Relaxed structures: Pnna SnWO4(010) on F-43m GaP(110)

3 cells of SnWO4(010) on 4 of GaP(110), with [100] along [001]; the film is strained by +2.9% and −2.3% in the plane and −0.2% along its normal. The learned potential PET-MAD placed the film on the substrate, for up to three pairs of terminations. DFT then relaxed up to 6 Å on each side of the interface, with the rest of the substrate held and the rest of the film rigid, and the same atoms of each slab alone.

The strained slab of Pnna SnWO4(010) alone (96 O, 24 Sn and 24 W atoms), relaxed in r2SCAN+rVV10:
144
Lattice="0 5.4344 0 -15.3709 0 0 0 0 35.84" pbc="T T F"
Sn -11.085 1.637 6.737
Sn -5.96 1.637 6.737
Sn -0.837 1.637 6.737
O -10.509 3.478 7.525
O -5.384 3.479 7.525
O -0.262 3.479 7.525
O -14.439 0.923 7.56
O -9.316 0.923 7.56
O -4.191 0.922 7.56
O -12.144 1.948 8.65
O -7.02 1.948 8.649
O -1.897 1.948 8.649
O -12.571 4.793 8.661
O -7.447 4.793 8.661
O -2.324 4.793 8.661
W -13.705 1.075 9.24
W -8.581 1.075 9.24
W -3.457 1.075 9.24
W -11.173 3.836 9.201
W -6.05 3.836 9.2
W -0.926 3.836 9.201
O -14.682 2.456 9.787
O -9.558 2.456 9.787
O -4.434 2.456 9.787
O -15.167 5.146 9.751
O -10.043 5.146 9.752
O -4.919 5.146 9.752
O -12.96 0.607 10.929
O -7.836 0.607 10.929
O -2.713 0.608 10.929
O -11.887 3.316 10.869
O -6.763 3.316 10.869
O -1.64 3.316 10.869
Sn -11.312 1.395 12.095
Sn -6.189 1.395 12.095
Sn -1.065 1.395 12.095
Sn -13.52 4.11 12.102
Sn -8.396 4.11 12.102
Sn -3.273 4.11 12.102
O -12.94 2.188 13.312
O -7.817 2.188 13.312
O -2.693 2.188 13.312
O -11.895 4.911 13.314
O -6.771 4.911 13.314
O -1.648 4.911 13.314
O -14.939 0.658 14.447
O -9.815 0.658 14.447
O -4.691 0.658 14.447
O -15.019 3.378 14.444
O -9.895 3.378 14.444
O -4.771 3.378 14.444
W -13.697 1.85 15.01
W -8.574 1.85 15.01
W -3.45 1.85 15.01
W -11.135 4.567 15.01
W -6.011 4.567 15.01
W -0.888 4.567 15.01
O -12.469 0.649 15.576
O -7.346 0.649 15.576
O -2.222 0.649 15.576
O -12.366 3.366 15.573
O -7.242 3.366 15.573
O -2.119 3.366 15.573
O -14.452 2.199 16.708
O -9.328 2.199 16.708
O -4.205 2.199 16.708
O -10.382 4.907 16.707
O -5.258 4.907 16.707
O -0.135 4.907 16.707
Sn -10.958 1.399 17.921
Sn -5.835 1.399 17.921
Sn -0.711 1.399 17.921
Sn -13.872 4.113 17.92
Sn -8.748 4.113 17.92
Sn -3.625 4.113 17.92
O -14.453 0.596 19.133
O -9.329 0.596 19.133
O -4.206 0.596 19.133
O -10.383 3.323 19.132
O -5.26 3.323 19.132
O -0.136 3.323 19.132
O -12.458 2.13 20.27
O -7.334 2.13 20.27
O -2.211 2.13 20.27
O -12.382 4.846 20.273
O -7.258 4.846 20.273
O -2.135 4.846 20.273
W -13.699 0.938 20.833
W -8.575 0.938 20.833
W -3.452 0.938 20.833
W -11.137 3.656 20.831
W -6.013 3.656 20.831
W -0.89 3.656 20.831
O -14.936 2.136 21.39
O -9.812 2.136 21.39
O -4.688 2.136 21.39
O -15.028 4.854 21.396
O -9.904 4.854 21.396
O -4.781 4.854 21.396
O -12.948 0.601 22.532
O -7.824 0.601 22.532
O -2.701 0.601 22.532
O -11.888 3.312 22.533
O -6.764 3.312 22.533
O -1.64 3.312 22.533
Sn -11.312 1.395 23.74
Sn -6.189 1.395 23.74
Sn -1.065 1.395 23.74
Sn -13.52 4.11 23.747
Sn -8.396 4.11 23.747
Sn -3.273 4.11 23.747
O -11.868 4.889 24.905
O -6.744 4.889 24.905
O -1.621 4.889 24.905
O -12.947 2.186 24.959
O -7.823 2.186 24.959
O -2.7 2.186 24.959
O -15.271 3.051 26.045
O -10.148 3.051 26.045
O -5.024 3.051 26.045
O -14.777 0.356 26.082
O -9.653 0.356 26.082
O -4.529 0.356 26.082
W -13.656 1.661 26.633
W -8.533 1.661 26.633
W -3.409 1.661 26.633
W -11.134 4.423 26.603
W -6.01 4.423 26.603
W -0.886 4.423 26.603
O -12.234 0.734 27.152
O -7.111 0.734 27.152
O -1.987 0.734 27.152
O -12.688 3.569 27.202
O -7.564 3.569 27.202
O -2.44 3.569 27.202
O -14.317 2.006 28.311
O -9.193 2.006 28.311
O -4.069 2.006 28.311
O -10.378 4.579 28.268
O -5.254 4.579 28.268
O -0.13 4.579 28.268
Sn -13.75 3.847 29.13
Sn -8.627 3.847 29.13
Sn -3.503 3.847 29.13
